Relaxed structures: Pm-3m TbZn(110) on P3221 SiO2(10-10)

3 cells of TbZn(110) on 2 of SiO2(10-10), with [1-10] along [1-210]; the film is strained by +1.2% and −2.8% in the plane and +0.5% along its normal. The learned potential PET-MAD placed the film on the substrate, for up to three pairs of terminations. DFT then relaxed up to 6 Å on each side of the interface, with the rest of the substrate held and the rest of the film rigid, and the same atoms of each slab alone.

The interface (60 O, 30 Si, 15 Tb and 15 Zn atoms), relaxed in r2SCAN+rVV10:
120
Lattice="4.874 0 0 0 10.7655 0 0 0 46.08" pbc="T T F"
O 4.473 4.505 6.64
O 4.473 9.888 6.64
Si 4.843 3.753 7.892
Si 4.843 9.136 7.892
O 4.135 2.419 8.434
O 4.135 7.802 8.434
O 1.075 4.196 8.988
O 1.075 9.578 8.988
O 2.128 1.178 9.578
O 2.128 6.56 9.578
Si 3.595 1.794 9.823
Si 3.595 7.177 9.823
Si 1.16 5.38 10.099
Si 1.16 10.763 10.099
O 4.555 0.599 10.33
O 4.555 5.982 10.33
O 3.562 2.972 10.926
O 3.562 8.355 10.926
O 1.696 4.76 11.483
O 1.696 10.143 11.483
Si 2.619 3.579 12.086
Si 2.619 8.961 12.086
O 1.676 2.396 12.65
O 1.676 7.778 12.65
O 3.544 4.193 13.251
O 3.544 9.575 13.251
O 4.529 1.19 13.819
O 4.529 6.573 13.819
Si 1.132 1.794 14.045
Si 1.132 7.177 14.045
Si 3.569 0 14.345
Si 3.569 5.383 14.345
O 2.092 0.604 14.571
O 2.092 5.987 14.571
O 1.107 2.984 15.139
O 1.107 8.367 15.139
O 4.112 4.779 15.737
O 4.112 10.161 15.737
Si 0.173 3.588 16.305
Si 0.173 8.971 16.305
O 4.112 2.398 16.874
O 4.112 7.781 16.874
O 1.107 4.193 17.472
O 1.107 9.575 17.472
O 2.092 1.19 18.04
O 2.092 6.573 18.04
Si 3.569 1.794 18.266
Si 3.569 7.177 18.266
Si 1.132 0 18.566
Si 1.132 5.383 18.566
O 4.529 0.604 18.792
O 4.529 5.987 18.792
O 3.544 2.984 19.36
O 3.544 8.367 19.36
O 1.675 4.779 19.958
O 1.675 10.161 19.958
Si 2.61 3.588 20.526
Si 2.61 8.971 20.526
O 1.675 2.398 21.095
O 1.675 7.781 21.095
O 3.544 4.193 21.693
O 3.544 9.575 21.693
O 4.529 1.19 22.261
O 4.529 6.573 22.261
Si 1.132 1.794 22.487
Si 1.132 7.177 22.487
Si 3.568 0.004 22.785
Si 3.568 5.384 22.782
O 2.084 0.592 22.996
O 2.093 5.989 23.001
O 1.112 3.01 23.549
O 1.072 8.327 23.647
O 4.106 4.782 24.18
O 4.101 10.153 24.181
Si 0.073 3.493 24.684
Si 0.075 8.914 24.778
O 3.941 2.235 24.938
O 3.903 7.734 25.195
O 1.803 1.074 26.026
O 0.881 3.885 26.011
O 0.837 9.43 26.124
Si 3.243 1.761 26.31
O 1.956 6.231 26.284
Si 3.363 6.981 26.502
Si 0.957 0.07 27.015
O 4.193 0.581 27.079
Si 1.041 5.096 27.098
O 4.403 5.848 27.095
O 3.205 2.975 27.338
O 3.279 7.934 27.823
Tb 3.675 9.705 29.018
Tb 3.857 2.552 29.264
Tb 3.756 6.212 29.348
Zn 1.336 0.522 29.511
Zn 1.336 4.499 29.488
Zn 1.271 7.974 29.832
Zn 3.768 0.639 31.704
Zn 3.734 8.005 31.747
Tb 1.351 2.514 31.827
Zn 3.783 4.344 31.798
Tb 1.328 6.105 31.993
Tb 1.315 9.721 31.982
Zn 1.337 0.745 34.37
Tb 3.774 2.539 34.37
Zn 1.337 4.334 34.37
Tb 3.774 6.128 34.37
Zn 1.337 7.922 34.37
Tb 3.774 9.716 34.37
Tb 1.338 2.537 36.854
Tb 1.338 6.126 36.854
Tb 1.338 9.714 36.854
Zn 3.779 0.746 36.985
Zn 3.779 4.334 36.985
Zn 3.779 7.923 36.985
Zn 1.337 0.743 39.255
Zn 1.337 4.332 39.255
Zn 1.337 7.92 39.255
Tb 3.776 2.537 39.446
Tb 3.776 6.125 39.446
Tb 3.776 9.714 39.446

The strained slab of Pm-3m TbZn(110) alone (15 Tb and 15 Zn atoms), relaxed in r2SCAN+rVV10:
30
Lattice="4.874 0 0 0 10.7655 0 0 0 24" pbc="T T F"
Tb 3.819 2.523 7.026
Tb 3.819 6.112 7.026
Tb 3.819 9.7 7.026
Zn 1.382 0.729 7.136
Zn 1.382 4.317 7.136
Zn 1.382 7.906 7.136
Zn 3.82 0.729 9.427
Zn 3.82 4.317 9.427
Zn 3.82 7.906 9.427
Tb 1.383 2.523 9.529
Tb 1.383 6.111 9.529
Tb 1.383 9.7 9.529
Zn 1.382 0.729 11.998
Tb 3.819 2.523 11.998
Zn 1.382 4.317 11.998
Tb 3.819 6.112 11.998
Zn 1.382 7.906 11.998
Tb 3.819 9.7 11.998
Tb 1.383 2.521 14.482
Tb 1.383 6.109 14.482
Tb 1.383 9.698 14.482
Zn 3.824 0.729 14.613
Zn 3.824 4.318 14.613
Zn 3.824 7.906 14.613
Zn 1.383 0.727 16.883
Zn 1.383 4.316 16.883
Zn 1.383 7.904 16.883
Tb 3.821 2.521 17.074
Tb 3.821 6.109 17.074
Tb 3.821 9.698 17.074

The interface (60 O, 30 Si, 15 Tb and 15 Zn atoms), relaxed in r2SCAN+rVV10:
120
Lattice="4.874 0 0 0 10.7655 0 0 0 46.08" pbc="T T F"
O 0.984 3.945 7.059
O 0.984 9.328 7.059
O 2.753 0.761 7.298
O 2.753 6.143 7.298
Si 1.468 5.165 7.849
Si 1.468 10.547 7.849
Si 3.839 1.584 8.066
Si 3.839 6.967 8.066
O 0.406 1.032 8.155
O 0.406 6.415 8.155
O 3.558 2.802 9.011
O 3.558 8.185 9.011
O 1.97 4.863 9.413
O 1.97 10.246 9.413
Si 2.636 3.586 10.108
Si 2.636 8.969 10.108
O 1.626 2.47 10.683
O 1.626 7.852 10.683
O 3.572 4.16 11.294
O 3.572 9.543 11.294
O 4.532 1.18 11.818
O 4.532 6.563 11.818
Si 1.129 1.802 12.062
Si 1.129 7.185 12.062
Si 3.569 0 12.363
Si 3.569 5.383 12.363
O 2.092 0.604 12.589
O 2.092 5.987 12.589
O 1.107 2.984 13.158
O 1.107 8.367 13.158
O 4.112 4.779 13.755
O 4.112 10.161 13.755
Si 0.173 3.588 14.324
Si 0.173 8.971 14.324
O 4.112 2.398 14.892
O 4.112 7.781 14.892
O 1.107 4.193 15.49
O 1.107 9.575 15.49
O 2.092 1.19 16.058
O 2.092 6.573 16.058
Si 3.569 1.794 16.284
Si 3.569 7.177 16.284
Si 1.132 0 16.584
Si 1.132 5.383 16.584
O 4.529 0.604 16.81
O 4.529 5.987 16.81
O 3.544 2.984 17.379
O 3.544 8.367 17.379
O 1.675 4.779 17.977
O 1.675 10.161 17.977
Si 2.61 3.588 18.545
Si 2.61 8.971 18.545
O 1.675 2.398 19.113
O 1.675 7.781 19.113
O 3.544 4.193 19.711
O 3.544 9.575 19.711
O 4.529 1.19 20.279
O 4.529 6.573 20.279
Si 1.132 1.794 20.505
Si 1.132 7.177 20.505
Si 3.569 0 20.805
Si 3.569 5.383 20.805
O 2.092 0.604 21.031
O 2.092 5.987 21.031
O 1.107 2.984 21.6
O 1.107 8.367 21.6
O 4.115 4.784 22.197
O 4.09 10.136 22.198
Si 0.106 8.901 22.746
Si 0.153 3.576 22.758
O 4.078 2.343 23.207
O 4.044 7.696 23.272
O 0.985 4.126 24.024
O 0.976 9.468 23.981
O 2.056 1.067 24.223
O 2.072 6.452 24.472
Si 3.461 1.776 24.573
Si 3.501 7.161 24.706
Si 1.06 0.006 24.904
Si 1.069 5.353 25.091
O 4.494 0.688 25.24
O 4.484 6.016 25.303
O 3.234 2.974 25.611
O 3.394 8.438 25.7
O 1.637 10.36 26.375
O 1.552 4.76 26.538
Si 2.404 8.908 26.935
Si 2.525 3.422 27.022
O 1.164 7.877 26.956
O 1.192 2.463 27.387
Tb 0.495 0.578 28.222
Tb 0.149 4.046 28.717
Tb 0.219 7.605 28.796
Zn 2.886 9.571 29.19
Zn 2.929 2.159 29.258
Zn 2.682 5.821 29.296
Zn 0.282 9.631 30.958
Zn 0.33 2.209 31.103
Zn 0.287 5.804 31.305
Tb 2.739 0.491 31.501
Tb 2.714 7.663 31.519
Tb 2.717 4.051 31.591
Tb 0.29 0.466 33.947
Zn 2.727 2.26 33.947
Tb 0.29 4.054 33.947
Zn 2.727 5.849 33.947
Tb 0.29 7.643 33.947
Zn 2.727 9.437 33.947
Tb 2.728 0.464 36.431
Tb 2.728 4.052 36.431
Tb 2.728 7.641 36.431
Zn 0.295 2.261 36.562
Zn 0.295 5.849 36.562
Zn 0.295 9.438 36.562
Zn 2.727 2.258 38.831
Zn 2.727 5.847 38.831
Zn 2.727 9.435 38.831
Tb 0.292 0.463 39.023
Tb 0.292 4.052 39.023
Tb 0.292 7.64 39.023
